Relaxed structures from a DFT study of the aqueous oxidation of the Ge-Ge bond of GeH2(GeH3)-GeH3 (a cluster model of germanium) by H2O2; 3 further explicit waters, one-step oxidation

They can include metastable forms and fragments. Learned potentials proposed many of the starting structures.

The reactants' complex (3 Ge, 16 H and 5 O atoms, singlet), relaxed in B3LYP-D4 in a continuum of water:
24
pbc="F F F"
Ge 1.12 -1.548 -2.196
Ge -1.076 -0.807 -1.44
Ge -1.462 1.513 -2.075
O -0.16 -0.093 3.713
O -0.319 -1.375 3.07
O -1.012 1.531 1.672
O 1.906 -1.346 1.562
O 1.502 1.151 0.528
H 2.146 -0.403 -2.074
H 1.068 -1.988 -3.674
H 1.632 -2.739 -1.355
H -1.184 -0.961 0.091
H -2.169 -1.703 -2.068
H -0.235 2.379 -1.721
H -1.699 1.621 -3.596
H -2.693 2.104 -1.353
H 1.413 1.15 -0.438
H -0.52 0.533 3.035
H -1.35 2.421 1.863
H -1.695 1.109 1.125
H 0.507 -1.438 2.511
H 1.881 -2.003 0.849
H 0.601 1.36 0.862
H 1.797 -0.469 1.111

The products' complex (3 Ge, 16 H and 5 O atoms, singlet), relaxed in B3LYP-D4 in a continuum of water:
24
pbc="F F F"
Ge -0.593 -2.807 -0.187
Ge 0.149 -0.891 -1.501
Ge 2.963 -0.038 -0.128
O -2.405 2.55 -0.57
O 1.164 0.172 -0.389
O -2.726 0.303 1.089
O 0.395 2.788 -0.584
O -0.147 0.236 2.018
H -0.513 -4.095 -1.031
H 0.324 -2.954 1.042
H -2.045 -2.618 0.289
H 1.081 -1.265 -2.673
H -0.973 0.05 -1.971
H 3.323 1.071 0.868
H 3.64 0.137 -1.496
H 3.178 -1.448 0.445
H -2.555 1.754 -0.013
H 0.704 1.852 -0.502
H -2.84 -0.511 0.574
H -1.808 0.234 1.455
H -1.428 2.656 -0.578
H 0.693 3.218 0.232
H 0.364 0.22 1.172
H 0.054 -0.613 2.441
